Relaxed structures: P4/mmm MnPt(101) on P42/mnm MoO2(100)

1 cell of MnPt(101) on 2 of MoO2(100), with [11-1] along [001]; the film is strained by +3.7% and −1.7% in the plane and −1.1% along its normal. The learned potential PET-MAD placed the film on the substrate, for up to three pairs of terminations. DFT then relaxed up to 6 Å on each side of the interface, with the rest of the substrate held and the rest of the film rigid, and the same atoms of each slab alone.

The interface (12 Mn, 10 Mo, 20 O and 12 Pt atoms), relaxed in r2SCAN+rVV10:
54
Lattice="-5.4114 0 0 -2.7057 -4.912 0 0 0 38.4" pbc="T T F"
O -6.77 -4.74 6.974
O -4.064 -4.74 6.974
Mo -5.415 -4.893 8.314
Mo -2.71 -4.893 8.314
O -4.06 -1.136 9.186
O -1.354 -1.136 9.186
O -5.411 -3.515 9.557
O -2.705 -3.515 9.557
Mo -6.765 -2.469 10.73
Mo -4.059 -2.469 10.73
O -5.412 -1.381 11.734
O -2.707 -1.381 11.734
O -6.764 -3.844 12.055
O -4.058 -3.844 12.055
Mo -2.706 0 13.146
Mo 0 0 13.146
O -4.076 -1.091 14.166
O -1.324 -1.121 14.157
O -5.403 -3.591 14.536
O -2.702 -3.496 14.619
Mo -6.636 -2.47 15.606
Mo -4.2 -2.414 15.584
O -2.671 -1.395 16.527
O -5.452 -1.204 16.57
O -4.096 -3.689 17.068
O -6.715 -3.807 17.152
Mo -2.593 -0.099 17.946
Mo -2.874 -4.877 18.072
O -4.109 -1.177 18.741
O -1.314 -1.368 19.02
Mn -5.67 -2.641 20.331
Pt -4.129 -0.167 20.561
Mn -1.499 -0.209 20.593
Pt -3.003 -2.794 20.698
Pt -5.48 -4.172 22.752
Mn -2.757 -4.231 22.776
Mn -4.145 -1.741 22.777
Pt -1.41 -1.731 22.765
Mn -6.713 -3.28 24.985
Pt -4.008 -3.278 24.98
Pt -5.368 -0.825 25
Mn -2.658 -0.813 24.972
Pt -6.593 -4.815 27.203
Mn -3.888 -4.815 27.203
Mn -5.241 -2.359 27.203
Pt -2.535 -2.359 27.203
Pt -5.072 -3.895 29.413
Mn -2.366 -3.895 29.413
Mn -3.719 -1.439 29.413
Pt -1.014 -1.439 29.413
Mn -6.256 -2.974 31.622
Pt -3.551 -2.974 31.622
Pt -4.904 -0.518 31.622
Mn -2.198 -0.518 31.622

The strained slab of P4/mmm MnPt(101) alone (12 Mn and 12 Pt atoms), relaxed in r2SCAN+rVV10:
24
Lattice="-5.4114 0 0 -2.7057 -4.912 0 0 0 25.6" pbc="T T F"
Mn -5.426 -2.612 7.19
Mn -1.367 -0.157 7.19
Pt -2.74 -2.631 7.316
Pt -4.093 -0.174 7.316
Pt -5.196 -4.091 9.478
Mn -2.506 -4.105 9.453
Mn -3.859 -1.649 9.453
Pt -1.138 -1.635 9.478
Mn -6.439 -3.193 11.681
Pt -3.731 -3.194 11.697
Pt -5.083 -0.738 11.697
Mn -2.381 -0.737 11.681
Pt -6.296 -4.729 13.905
Mn -3.59 -4.729 13.905
Mn -4.943 -2.273 13.905
Pt -2.237 -2.273 13.905
Mn -7.48 -3.809 16.114
Pt -4.774 -3.809 16.114
Pt -6.127 -1.353 16.114
Mn -3.421 -1.353 16.114
Mn -5.959 -2.888 18.324
Pt -3.253 -2.888 18.324
Pt -4.606 -0.432 18.324
Mn -1.9 -0.432 18.324
